Relaxed point defects in BaSn2O5 (Pnma)

Each is one defect in a periodic cell, named by the atoms that it adds and removes. Nearby atoms may have rearranged, and its site needn't be the most stable one. Unless it was free, the lattice is the bulk crystal's, which may come from another functional.

Ba in place of one O atom (Ba13O59Sn24, charge +2), loosely relaxed in r2SCAN:
96
Lattice="-10.3255 0 0 0 0 -11.3356 0 -12.3064 0" pbc="T T T"
O -6.127 -7.168 -10.981
O -5.964 -3.126 -10.977
O -5.964 -11.316 -10.877
Ba -8.992 -0.151 -10.794
O -1.188 -9.229 -10.57
O -1.133 -5.198 -10.558
O -1.054 -0.959 -10.609
Sn -6.273 -9.264 -10.536
Sn -6.25 -5.139 -10.503
Sn -5.977 -1.089 -10.53
O -3.049 -3.098 -10.355
O -3.139 -11.287 -10.279
O -3.214 -7.161 -10.286
Sn -2.859 -1.085 -9.852
Sn -3.02 -9.158 -9.847
Sn -2.93 -5.143 -9.798
Ba -9.885 -7.223 -9.715
Ba -9.985 -3.265 -9.598
O -7.873 -9.354 -9.338
O -7.813 -5.106 -9.266
O -7.516 -1.263 -9.214
O -4.895 -9.184 -9.106
O -4.846 -5.126 -9.111
O -4.693 -1.099 -9.054
Ba -0.734 -11.113 -8.819
O -9.951 -1.082 -7.971
O -10.022 -5.225 -7.895
O -2.554 -9.327 -7.773
O -10.051 -9.058 -7.824
O -2.627 -5.101 -7.762
O -2.422 -0.864 -7.827
Ba -4.755 -11.284 -7.379
Sn -8.101 -9.243 -7.278
Ba -4.775 -7.157 -7.336
Ba -4.799 -3.112 -7.34
Sn -8.098 -5.163 -7.215
Sn -8.058 -1.054 -7.222
O -8.47 -11.285 -6.869
O -8.303 -7.195 -6.703
O -8.346 -3.101 -6.725
O -6.312 -9.259 -6.528
Sn -1.092 -5.15 -6.503
O -6.299 -5.134 -6.482
O -6.287 -1.005 -6.452
Sn -1.093 -9.131 -6.372
Sn -0.994 -1.085 -6.446
O -0.966 -3.103 -6.074
O -0.922 -11.267 -6.03
O -1.011 -7.146 -5.986
O -9.431 -9.212 -5.289
O -9.368 -5.14 -5.319
O -9.401 -1.044 -5.346
Sn -9.237 -11.263 -4.926
O -3.971 -11.28 -4.926
O -4 -7.151 -4.881
Sn -9.206 -3.11 -4.851
O -4.035 -3.072 -4.914
Sn -9.203 -7.176 -4.835
O -1.984 -5.123 -4.632
O -1.939 -1.046 -4.59
O -1.974 -9.213 -4.521
Sn -2.244 -3.131 -4.188
Sn -2.207 -11.273 -4.127
Ba -5.497 -9.195 -4.064
Sn -2.229 -7.127 -4.085
O -7.503 -11.214 -3.977
Ba -5.597 -5.11 -4.008
Ba -5.508 -1.012 -4.007
O -7.657 -7.163 -3.599
O -7.71 -3.065 -3.552
O -0.311 -3.131 -3.487
O -0.246 -11.304 -3.425
O -0.289 -7.14 -3.439
O -5.463 -11.248 -2.268
O -5.463 -3.083 -2.252
O -5.453 -7.124 -2.25
O -2.538 -11.291 -2.078
O -2.534 -3.129 -2.133
O -2.492 -7.17 -2.043
Sn -7.469 -11.171 -1.894
Ba -0.751 -1.159 -1.897
Ba -0.483 -9.149 -1.724
Ba -0.328 -5.121 -1.67
Sn -7.373 -7.161 -1.553
Sn -7.378 -3.034 -1.516
O -7.097 -9.179 -1.075
O -7.243 -5.076 -1.009
O -7.019 -1.058 -0.956
O -9.193 -7.208 -0.858
Sn -4.068 -3.146 -0.858
Sn -4.111 -11.259 -0.82
Sn -4.084 -7.161 -0.839
O -9.176 -2.763 -0.717
O -4.188 -9.212 -0.373
O -4.193 -5.145 -0.369
O -4.096 -1.052 -0.382

Ba in place of one O atom (Ba13O59Sn24, charge +4), loosely relaxed in r2SCAN:
96
Lattice="-10.3255 0 0 0 0 -11.3356 0 -12.3064 0" pbc="T T T"
O -6.194 -7.239 -11.059
O -6.166 -3.045 -11.063
O -6.027 -11.3 -11.035
Ba -8.888 -11.365 -10.567
O -1.17 -9.339 -10.553
Sn -6.278 -5.14 -10.576
O -1.134 -0.91 -10.555
Sn -6.193 -9.232 -10.544
O -1.137 -5.148 -10.54
Sn -6.153 -1.06 -10.542
O -3.197 -7.155 -10.365
O -3.163 -3.122 -10.377
O -3.239 -11.295 -10.171
Sn -2.989 -9.113 -9.812
Sn -2.934 -5.141 -9.809
Sn -2.957 -1.161 -9.819
Ba -9.913 -7.191 -9.654
Ba -9.914 -3.103 -9.65
O -7.777 -9.401 -9.319
O -7.813 -5.128 -9.316
O -7.735 -0.93 -9.311
O -4.874 -5.136 -9.185
O -4.863 -9.163 -9.091
O -4.828 -1.123 -9.089
Ba -1.036 -11.272 -8.685
O -10.028 -9.23 -7.867
O -10.028 -5.147 -7.941
O -10.011 -1.026 -7.89
O -2.655 -5.141 -7.772
O -2.535 -1.005 -7.751
O -2.558 -9.263 -7.739
Ba -4.787 -11.294 -7.389
Ba -4.784 -7.124 -7.337
Sn -8.105 -5.142 -7.255
Ba -4.777 -3.156 -7.34
Sn -8.103 -9.252 -7.229
Sn -8.094 -1.034 -7.226
O -8.353 -7.202 -6.773
O -8.362 -3.079 -6.777
O -8.354 -11.295 -6.724
O -6.295 -9.244 -6.54
O -6.324 -5.138 -6.475
Sn -1.089 -5.142 -6.539
O -6.288 -1.042 -6.536
Sn -1.051 -9.152 -6.362
Sn -1.033 -1.122 -6.375
O -0.911 -11.29 -5.954
O -0.946 -7.16 -6.019
O -0.949 -3.118 -6.034
O -9.352 -5.14 -5.366
O -9.369 -9.231 -5.287
O -9.373 -1.051 -5.296
O -3.875 -11.289 -4.956
Sn -9.201 -11.292 -4.851
Sn -9.206 -7.158 -4.874
O -3.987 -7.147 -4.886
Sn -9.202 -3.124 -4.876
O -3.989 -3.132 -4.891
O -1.955 -5.139 -4.657
O -1.921 -9.215 -4.496
O -1.92 -1.063 -4.51
Ba -5.399 -9.206 -4.165
Ba -5.391 -1.071 -4.162
Sn -2.138 -11.294 -4.078
Sn -2.203 -7.121 -4.122
Sn -2.202 -3.155 -4.137
Ba -5.594 -5.138 -3.996
O -7.548 -11.301 -3.688
O -7.661 -7.179 -3.634
O -7.66 -3.093 -3.634
O -0.27 -7.122 -3.453
O -0.271 -3.158 -3.463
O -0.155 -11.296 -3.336
O -5.086 -11.29 -2.354
O -5.506 -7.337 -2.259
O -5.501 -2.941 -2.263
O -2.513 -7.177 -2.081
O -2.513 -3.101 -2.094
O -2.334 -11.294 -2.005
Sn -6.942 -11.295 -1.81
Ba -0.512 -9.091 -1.759
Ba -0.525 -1.195 -1.773
Ba -0.352 -5.138 -1.651
Sn -7.419 -7.183 -1.61
Sn -7.414 -3.08 -1.61
O -7.152 -5.133 -1.129
O -7.446 -9.506 -0.995
O -7.423 -0.789 -0.999
Sn -4.096 -7.17 -0.891
Sn -4.09 -3.116 -0.894
Sn -3.877 -11.29 -0.773
O -9.173 -7.257 -0.804
O -9.168 -3.004 -0.799
O -4.235 -9.245 -0.369
O -4.295 -5.141 -0.449
O -4.214 -1.037 -0.374

Ba in place of one O atom (Ba13O59Sn24, charge +3, atomic moments summing to 0.7 μB), loosely relaxed in r2SCAN:
96
Lattice="-10.3255 0 0 0 0 -11.3356 0 -12.3064 0" pbc="T T T"
O -6.077 -11.294 -10.956
O -6.11 -7.193 -11.031
O -6.103 -3.09 -11.031
Sn -6.157 -9.205 -10.554
Sn -6.259 -5.141 -10.553
Sn -6.145 -1.079 -10.553
O -1.126 -0.918 -10.551
O -1.136 -9.35 -10.548
O -1.125 -5.14 -10.544
Ba -8.831 -11.317 -10.413
O -3.152 -7.162 -10.358
O -3.142 -3.118 -10.362
O -3.244 -11.294 -10.219
Sn -2.971 -9.132 -9.843
Sn -2.921 -5.14 -9.803
Sn -2.961 -1.148 -9.844
Ba -9.913 -7.177 -9.669
Ba -9.911 -3.109 -9.668
O -7.751 -9.283 -9.314
O -7.804 -5.134 -9.301
O -7.734 -1.008 -9.307
O -4.852 -5.141 -9.161
O -4.837 -9.166 -9.089
O -4.826 -1.118 -9.088
Ba -1.013 -11.288 -8.714
O -10.034 -9.216 -7.888
O -10.027 -5.144 -7.928
O -10.028 -1.059 -7.896
O -2.554 -9.261 -7.753
O -2.644 -5.135 -7.762
O -2.546 -1.016 -7.757
Ba -4.813 -11.296 -7.384
Ba -4.769 -7.145 -7.333
Ba -4.769 -3.14 -7.334
Sn -8.105 -9.236 -7.243
Sn -8.103 -5.142 -7.248
Sn -8.102 -1.046 -7.24
O -8.409 -11.293 -6.817
O -8.356 -7.197 -6.761
O -8.356 -3.086 -6.761
O -6.308 -9.248 -6.519
O -6.318 -5.142 -6.479
Sn -1.088 -5.142 -6.523
O -6.306 -1.036 -6.515
Sn -1.055 -9.142 -6.38
Sn -1.048 -1.138 -6.386
O -0.928 -11.293 -5.98
O -0.954 -7.154 -6.017
O -0.952 -3.128 -6.022
O -9.397 -9.23 -5.314
O -9.348 -5.141 -5.345
O -9.397 -1.052 -5.319
Sn -9.231 -11.293 -4.907
O -3.909 -11.291 -4.945
Sn -9.202 -7.165 -4.863
O -3.987 -7.154 -4.886
Sn -9.2 -3.118 -4.865
O -3.988 -3.127 -4.888
O -1.944 -5.14 -4.626
O -1.936 -9.22 -4.52
O -1.935 -1.06 -4.527
Sn -2.161 -11.294 -4.089
Ba -5.434 -9.22 -4.11
Sn -2.207 -7.134 -4.116
Sn -2.206 -3.145 -4.121
Ba -5.43 -1.061 -4.108
Ba -5.594 -5.14 -4
O -7.518 -11.3 -3.873
O -7.658 -7.204 -3.623
O -7.658 -3.072 -3.623
O -0.271 -7.149 -3.454
O -0.271 -3.13 -3.458
O -0.186 -11.294 -3.372
O -5.297 -11.295 -2.308
O -5.473 -7.26 -2.268
O -5.473 -3.018 -2.269
O -2.496 -7.185 -2.075
O -2.497 -3.09 -2.08
O -2.442 -11.296 -2.032
Sn -7.226 -11.294 -1.871
Ba -0.523 -9.112 -1.752
Ba -0.525 -1.17 -1.758
Ba -0.343 -5.139 -1.664
Sn -7.393 -7.201 -1.585
Sn -7.392 -3.076 -1.585
O -7.146 -5.139 -1.104
O -7.243 -9.321 -1.015
O -7.242 -0.96 -1.008
Sn -4.081 -7.155 -0.881
Sn -4.08 -3.126 -0.882
Sn -4.012 -11.293 -0.801
O -9.179 -7.244 -0.815
O -9.179 -3.027 -0.815
O -4.205 -9.232 -0.371
O -4.233 -5.14 -0.422
O -4.202 -1.049 -0.371

Ba in place of one Sn atom (Ba13O60Sn23, charge -2), loosely relaxed in r2SCAN:
96
Lattice="-10.3255 0 0 0 0 -11.3356 0 -12.3064 0" pbc="T T T"
O -6.038 -7.143 -10.997
O -6.038 -3.111 -10.997
O -6.284 -11.28 -10.75
O -1.229 -9.236 -10.604
O -1.213 -5.128 -10.586
O -1.229 -1.022 -10.602
Sn -6.228 -9.187 -10.481
Sn -6.248 -5.127 -10.537
Sn -6.226 -1.066 -10.482
O -3.199 -7.159 -10.213
O -3.198 -3.096 -10.211
O -3.197 -11.281 -10.07
Ba -9.981 -11.281 -9.698
Sn -2.955 -9.185 -9.689
Ba -10.002 -7.164 -9.716
Sn -2.977 -5.127 -9.743
Ba -10 -3.092 -9.716
Sn -2.956 -1.07 -9.687
O -7.848 -5.129 -9.354
O -7.812 -8.84 -9.347
O -7.811 -1.414 -9.349
O -4.914 -5.128 -9.076
O -4.906 -9.218 -9.015
O -4.907 -1.037 -9.015
O -10.124 -9.219 -8.012
O -10.122 -1.037 -8.011
O -10.09 -5.127 -7.944
O -8.129 -11.281 -7.656
O -2.687 -9.083 -7.679
O -2.717 -5.128 -7.713
O -2.688 -1.167 -7.679
Sn -8.164 -9.203 -7.381
Sn -8.162 -1.053 -7.382
Ba -4.871 -11.281 -7.269
Ba -4.857 -7.184 -7.272
Sn -8.126 -5.127 -7.316
Ba -4.858 -3.069 -7.272
O -8.332 -7.13 -6.845
O -8.33 -3.125 -6.845
Sn -1.086 -9.224 -6.478
O -6.356 -5.127 -6.459
Sn -1.135 -5.126 -6.504
Sn -1.086 -1.031 -6.479
O -6.497 -9.298 -6.318
O -6.497 -0.954 -6.318
O -1.243 -11.28 -6.157
O -1.044 -7.128 -6.055
O -1.044 -3.125 -6.055
O -9.513 -9.011 -5.508
O -9.512 -1.242 -5.509
O -9.376 -5.127 -5.367
Ba -8.745 -11.279 -4.982
Sn -9.217 -7.134 -4.912
Sn -9.216 -3.119 -4.913
O -4.008 -11.28 -4.78
O -4.03 -7.138 -4.847
O -4.03 -3.115 -4.848
O -2.014 -9.193 -4.599
O -1.969 -5.127 -4.563
O -2.013 -1.061 -4.6
Sn -2.159 -11.281 -4.138
Sn -2.211 -7.17 -4.127
Sn -2.211 -3.084 -4.128
Ba -5.571 -5.126 -3.984
Ba -5.466 -9.275 -3.873
Ba -5.465 -0.979 -3.872
O -7.67 -7.172 -3.628
O -7.669 -3.075 -3.628
O -0.271 -7.149 -3.468
O -0.271 -3.105 -3.469
O -0.333 -11.279 -3.432
O -7.239 -11.279 -3.276
O -5.419 -7.176 -2.227
O -5.417 -3.077 -2.225
O -2.508 -7.196 -2.055
O -2.506 -3.057 -2.055
O -5.262 -11.28 -1.954
O -2.387 -11.285 -1.976
Ba -0.341 -9.272 -1.753
Ba -0.339 -0.982 -1.753
Ba -0.404 -5.128 -1.716
Sn -7.356 -7.176 -1.575
Sn -7.355 -3.076 -1.575
Sn -7.261 -11.279 -1.34
O -7.093 -5.126 -1.108
O -7.075 -9.192 -1.014
O -7.074 -1.061 -1.014
O -9.137 -11.279 -0.762
O -9.151 -7.152 -0.828
Sn -4.049 -7.179 -0.786
O -9.151 -3.101 -0.829
Sn -4.046 -3.076 -0.785
Sn -3.841 -11.282 -0.674
O -4.176 -5.127 -0.346
O -4.183 -9.218 -0.243
O -4.182 -1.038 -0.242

Ba in place of one Sn atom (Ba13O60Sn23, charge -1, atomic moments summing to 0.9 μB), loosely relaxed in r2SCAN:
96
Lattice="-10.3255 0 0 0 0 -11.3356 0 -12.3064 0" pbc="T T T"
O -6.044 -7.145 -11
O -6.044 -3.108 -11.001
O -6.245 -11.279 -10.763
O -1.222 -9.24 -10.599
O -1.209 -5.128 -10.589
O -1.222 -1.017 -10.598
Sn -6.224 -9.17 -10.475
Sn -6.25 -5.127 -10.539
Sn -6.223 -1.082 -10.477
O -3.202 -7.168 -10.221
O -3.202 -3.088 -10.221
O -3.193 -11.281 -10.112
Sn -2.973 -5.128 -9.752
Ba -9.979 -11.281 -9.682
Sn -2.95 -9.192 -9.694
Ba -9.991 -7.16 -9.711
Ba -9.991 -3.097 -9.71
Sn -2.95 -1.064 -9.693
O -7.815 -8.889 -9.336
O -7.844 -5.126 -9.348
O -7.816 -1.36 -9.34
O -4.91 -5.128 -9.085
O -4.897 -9.217 -9.023
O -4.897 -1.038 -9.023
O -10.127 -9.202 -8.008
O -10.127 -1.053 -8.009
O -10.083 -5.128 -7.939
O -2.687 -9.131 -7.679
O -2.712 -5.133 -7.72
O -2.687 -1.122 -7.679
O -8.213 -11.28 -7.541
Sn -8.176 -9.191 -7.358
Sn -8.175 -1.062 -7.361
Ba -4.889 -11.28 -7.291
Ba -4.843 -7.179 -7.281
Sn -8.122 -5.127 -7.308
Ba -4.843 -3.076 -7.282
O -8.334 -7.131 -6.836
O -8.332 -3.123 -6.838
Sn -1.084 -9.218 -6.477
O -6.348 -5.127 -6.466
Sn -1.132 -5.127 -6.506
Sn -1.083 -1.037 -6.478
O -6.502 -9.307 -6.311
O -6.503 -0.945 -6.312
O -1.175 -11.281 -6.109
O -1.042 -7.133 -6.051
O -1.042 -3.122 -6.053
O -9.507 -9.025 -5.493
O -9.507 -1.228 -5.495
O -9.373 -5.127 -5.359
Ba -8.741 -11.28 -4.925
Sn -9.216 -7.135 -4.907
O -4.019 -7.133 -4.854
Sn -9.215 -3.118 -4.908
O -4.019 -3.121 -4.855
O -4.026 -11.279 -4.824
O -2.014 -9.202 -4.596
O -1.964 -5.127 -4.568
O -2.014 -1.052 -4.597
Sn -2.184 -11.28 -4.179
Sn -2.204 -7.165 -4.129
Sn -2.203 -3.088 -4.131
Ba -5.573 -5.127 -3.991
Ba -5.418 -9.224 -3.912
Ba -5.417 -1.029 -3.913
O -7.666 -7.193 -3.629
O -7.665 -3.054 -3.63
O -0.269 -7.153 -3.466
O -0.269 -3.101 -3.467
O -0.358 -11.281 -3.381
O -7.173 -11.279 -3.247
O -5.421 -7.175 -2.226
O -5.42 -3.078 -2.226
O -2.507 -7.205 -2.059
O -2.506 -3.049 -2.06
O -5.29 -11.281 -2.026
O -2.442 -11.287 -2.048
Ba -0.375 -9.227 -1.722
Ba -0.393 -5.128 -1.717
Ba -0.374 -1.027 -1.722
Sn -7.356 -7.176 -1.579
Sn -7.355 -3.075 -1.579
Sn -7.278 -11.278 -1.277
O -7.102 -5.126 -1.106
O -7.076 -9.204 -1.009
O -7.077 -1.046 -1.009
O -9.165 -11.279 -0.791
O -9.15 -7.167 -0.831
Sn -4.048 -7.178 -0.791
O -9.149 -3.087 -0.83
Sn -4.046 -3.078 -0.791
Sn -3.876 -11.283 -0.697
O -4.176 -5.128 -0.35
O -4.189 -9.232 -0.265
O -4.19 -1.025 -0.264

Sn in place of one O atom (Ba12O59Sn25, charge +2), loosely relaxed in r2SCAN:
96
Lattice="-10.3255 0 0 0 0 -11.3356 0 -12.3064 0" pbc="T T T"
Sn -8.887 -9.565 -11.144
O -5.988 -7.17 -10.969
O -6.155 -3.12 -10.97
O -5.906 -11.279 -10.877
O -1.057 -9.173 -10.581
O -1.167 -5.067 -10.575
O -1.176 -1.113 -10.595
Sn -5.961 -9.235 -10.521
Sn -6.26 -5.142 -10.476
Sn -6.267 -1.016 -10.518
O -3.067 -11.281 -10.322
O -3.107 -7.165 -10.308
O -3.241 -3.099 -10.263
Sn -2.852 -9.205 -9.813
Sn -2.952 -5.111 -9.784
Sn -2.981 -1.078 -9.834
Ba -9.865 -3.077 -9.718
Ba -10.102 -6.976 -9.508
O -7.681 -9.112 -9.405
O -7.846 -1.018 -9.307
O -7.825 -5.214 -9.244
Ba -0.296 -11.437 -9.148
O -4.862 -5.141 -9.083
O -4.872 -1.068 -9.109
O -4.714 -9.196 -9.035
O -9.998 -9.141 -7.948
O -10.017 -5.025 -7.856
O -10.032 -1.226 -7.857
O -2.474 -9.347 -7.797
O -2.612 -5.175 -7.753
O -2.552 -0.903 -7.801
Ba -4.724 -11.312 -7.381
Sn -8.111 -9.229 -7.262
Ba -4.746 -7.157 -7.339
Ba -4.776 -3.094 -7.336
Sn -8.092 -1.046 -7.258
Sn -8.087 -5.122 -7.186
O -8.486 -11.294 -6.894
O -8.357 -7.175 -6.713
O -8.282 -3.09 -6.678
O -6.314 -9.259 -6.568
O -6.284 -5.153 -6.469
Sn -1.092 -5.109 -6.472
O -6.304 -1.007 -6.508
Sn -1.026 -9.212 -6.449
Sn -1.09 -1.105 -6.445
O -0.918 -11.305 -6.057
O -0.959 -7.169 -6.037
O -1.014 -3.105 -5.991
O -9.396 -9.235 -5.348
O -9.373 -5.138 -5.283
O -9.42 -1.055 -5.317
Sn -9.251 -11.314 -4.936
O -4.001 -11.294 -4.922
O -4.038 -7.203 -4.898
O -4.01 -3.114 -4.877
Sn -9.238 -7.181 -4.839
Sn -9.209 -3.086 -4.83
O -1.967 -9.236 -4.594
O -1.978 -5.141 -4.6
O -1.977 -1.049 -4.58
Sn -2.219 -11.324 -4.164
Sn -2.245 -7.145 -4.175
Ba -5.56 -9.276 -4.064
Sn -2.231 -3.111 -4.099
O -7.524 -11.369 -3.981
Ba -5.573 -5.151 -4.009
Ba -5.514 -1.071 -4.044
O -7.663 -3.091 -3.589
O -7.74 -7.202 -3.521
O -0.269 -11.276 -3.44
O -0.317 -7.188 -3.438
O -0.298 -3.103 -3.437
O -5.504 -11.296 -2.26
O -5.444 -7.219 -2.252
O -5.462 -3.156 -2.23
O -2.578 -11.332 -2.115
O -2.555 -7.099 -2.117
O -2.505 -3.097 -2.052
Sn -7.517 -11.445 -1.874
Ba -0.943 -9.187 -1.86
Ba -0.386 -5.123 -1.69
Ba -0.459 -1.101 -1.71
Sn -7.331 -7.202 -1.522
Sn -7.38 -3.112 -1.544
O -7.106 -1.096 -1.052
O -7.275 -5.215 -0.987
O -7.057 -9.202 -0.924
O -9.203 -3.09 -0.867
Sn -4.128 -11.335 -0.831
Sn -4.072 -7.123 -0.825
Sn -4.081 -3.101 -0.824
O -9.123 -7.608 -0.634
O -4.108 -9.222 -0.383
O -4.232 -5.122 -0.352
O -4.197 -1.061 -0.371

Sn in place of one O atom (Ba12O59Sn25, charge +4), loosely relaxed in r2SCAN:
96
Lattice="-10.3255 0 0 0 0 -11.3356 0 -12.3064 0" pbc="T T T"
Sn -9.015 -0.645 -11.185
O -5.983 -11.283 -11.025
O -6.251 -7.194 -10.984
O -6.064 -3.035 -11.025
O -1.2 -9.127 -10.594
O -1.167 -5.208 -10.556
O -0.914 -1.051 -10.596
Sn -6.304 -9.233 -10.462
Sn -6.28 -5.123 -10.504
Sn -5.986 -1.022 -10.534
O -3.078 -3.075 -10.356
O -3.026 -11.301 -10.295
O -3.3 -7.15 -10.265
Sn -2.986 -9.149 -9.803
Sn -2.954 -5.147 -9.785
Sn -2.8 -1.067 -9.838
Ba -9.847 -7.214 -9.684
Ba -10.058 -3.317 -9.475
O -7.788 -1.035 -9.527
O -7.856 -9.338 -9.242
O -7.82 -5.06 -9.247
Ba -0.297 -11.082 -9.117
O -4.876 -9.232 -9.095
O -4.875 -5.092 -9.121
O -4.705 -1.041 -9.086
O -10.006 -5.275 -7.856
O -9.984 -1.084 -7.945
O -2.517 -9.365 -7.797
O -10.003 -9.056 -7.789
O -2.623 -5.095 -7.76
O -2.437 -0.898 -7.845
Ba -4.673 -11.27 -7.375
Ba -4.742 -3.107 -7.365
Ba -4.779 -7.15 -7.334
Sn -8.072 -9.234 -7.182
Sn -8.079 -5.159 -7.176
Sn -8.126 -1.029 -7.226
O -8.411 -11.286 -6.723
O -8.375 -3.092 -6.735
O -8.253 -7.192 -6.641
O -6.301 -1.015 -6.635
O -6.262 -9.284 -6.494
Sn -1.091 -5.175 -6.487
O -6.273 -5.102 -6.468
Sn -1.022 -1.054 -6.45
Sn -1.081 -9.173 -6.403
O -0.959 -3.099 -6.062
O -0.91 -11.276 -6.025
O -0.994 -7.177 -5.977
O -9.371 -5.137 -5.295
O -9.377 -1.04 -5.322
O -9.372 -9.237 -5.236
O -3.987 -11.288 -4.914
O -4.017 -7.171 -4.863
Sn -9.249 -3.107 -4.853
O -4.05 -3.076 -4.917
Sn -9.247 -11.279 -4.832
Sn -9.221 -7.178 -4.814
O -1.968 -9.223 -4.55
O -1.994 -5.142 -4.634
O -1.973 -1.044 -4.603
Sn -2.207 -11.254 -4.155
Sn -2.252 -3.151 -4.21
Ba -5.504 -9.183 -4.075
Sn -2.231 -7.156 -4.1
Ba -5.528 -1.033 -4.135
Ba -5.572 -5.134 -4
O -7.671 -7.169 -3.578
O -7.691 -11.311 -3.544
O -7.742 -3.074 -3.546
O -0.328 -3.114 -3.456
O -0.271 -11.334 -3.389
O -0.307 -7.157 -3.419
O -5.26 -11.266 -2.314
O -5.461 -2.999 -2.266
O -5.509 -7.21 -2.2
O -2.579 -3.208 -2.151
O -2.459 -11.21 -2.091
O -2.513 -7.16 -2.046
Ba -0.966 -1.141 -1.91
Ba -0.423 -9.182 -1.718
Ba -0.415 -5.144 -1.69
Sn -7.108 -11.225 -1.644
Sn -7.424 -7.16 -1.552
Sn -7.35 -3.058 -1.569
O -7.339 -9.342 -0.976
O -7.289 -5.045 -1.006
O -7.089 -0.922 -1.044
Sn -4.078 -3.134 -0.856
Sn -3.96 -11.22 -0.809
O -9.218 -7.186 -0.844
Sn -4.089 -7.172 -0.835
O -9.095 -2.565 -0.623
O -4.297 -5.136 -0.375
O -4.079 -1.02 -0.397
O -4.236 -9.215 -0.348

Sn in place of one O atom (Ba12O59Sn25, charge +6), loosely relaxed in r2SCAN:
96
Lattice="-10.3255 0 0 0 0 -11.3356 0 -12.3064 0" pbc="T T T"
O -5.982 -11.233 -11.235
O -6.114 -7.153 -11.05
O -6.086 -2.996 -11.108
Sn -6.263 -9.165 -10.536
O -1.164 -9.102 -10.505
Sn -6.269 -5.106 -10.549
O -1.16 -5.145 -10.52
O -1.195 -1.062 -10.539
Sn -6.244 -0.96 -10.549
O -3.296 -7.14 -10.286
O -3.202 -3.056 -10.199
O -3.032 -11.25 -10.061
Sn -2.941 -5.129 -9.762
Sn -2.915 -9.111 -9.7
Ba -9.944 -3.089 -9.676
Ba -10.122 -11.247 -9.615
Ba -9.831 -7.176 -9.632
Sn -2.9 -1.058 -9.632
O -7.865 -0.9 -9.409
O -7.796 -9.307 -9.29
O -7.796 -5.076 -9.29
O -4.865 -9.263 -9.159
O -4.885 -5.067 -9.151
O -4.866 -0.955 -9.111
O -10.023 -9.257 -7.877
O -10.002 -5.115 -7.927
O -10.066 -1.017 -7.874
O -2.684 -9.205 -7.674
O -2.679 -5.116 -7.724
O -2.658 -1.046 -7.587
Sn -8.133 -0.987 -7.379
Ba -4.68 -11.255 -7.324
Ba -4.845 -7.147 -7.341
Ba -4.739 -3.076 -7.329
Sn -8.095 -9.265 -7.227
Sn -8.085 -5.119 -7.231
O -8.347 -7.201 -6.739
O -8.34 -3.018 -6.704
O -6.302 -0.994 -6.745
O -8.373 -11.31 -6.593
Sn -1.082 -5.2 -6.563
Sn -1.098 -9.199 -6.488
O -6.312 -9.3 -6.438
O -6.318 -5.071 -6.417
Sn -1.052 -1.039 -6.41
O -1.017 -7.201 -6.017
O -0.942 -3.078 -5.982
O -1.051 -11.303 -5.934
O -9.501 -9.22 -5.278
O -9.422 -5.144 -5.349
O -9.392 -1.011 -5.144
Sn -9.231 -7.174 -4.857
O -4.076 -7.158 -4.863
Sn -9.232 -3.146 -4.861
Sn -9.333 -11.202 -4.774
O -2.251 -9.294 -4.661
O -2.108 -5.148 -4.725
O -3.913 -2.722 -4.624
O -4.191 -11.88 -4.357
O -1.891 -1.026 -4.367
Ba -6.608 -0.937 -4.348
Sn -2.018 -3.241 -4.182
Sn -2.19 -11.231 -4.114
Sn -2.274 -7.174 -4.13
Ba -5.583 -9.136 -4.001
Ba -5.527 -5.09 -3.975
O -7.652 -7.179 -3.642
O -7.666 -3.177 -3.583
O -0.34 -7.156 -3.482
O -7.74 -11.094 -3.445
O -0.22 -3.206 -3.361
O -0.359 -11.156 -3.301
Sn -3.767 -1.247 -3.174
O -5.418 -7.166 -2.274
O -5.294 -2.514 -2.315
O -2.891 -11.819 -2.137
O -2.499 -7.125 -2.087
O -2.635 -2.654 -2.133
Ba -0.424 -9.048 -1.596
Sn -7.329 -7.122 -1.614
Ba -0.3 -5.193 -1.578
Sn -7.366 -2.998 -1.564
Ba -0.303 -1.053 -1.605
Sn -7.655 -11.174 -1.416
O -6.986 -5.027 -1.177
O -7.037 -9.248 -1.148
O -7.181 -0.866 -1.149
Sn -4.047 -7.137 -0.855
O -9.076 -7.153 -0.794
O -9.124 -3.046 -0.772
O -9.409 -11.164 -0.683
Sn -4.097 -3.036 -0.685
Sn -3.936 -11.262 -0.497
O -4.104 -9.265 -0.474
O -4.183 -5.05 -0.452
O -4.254 -0.962 -0.322
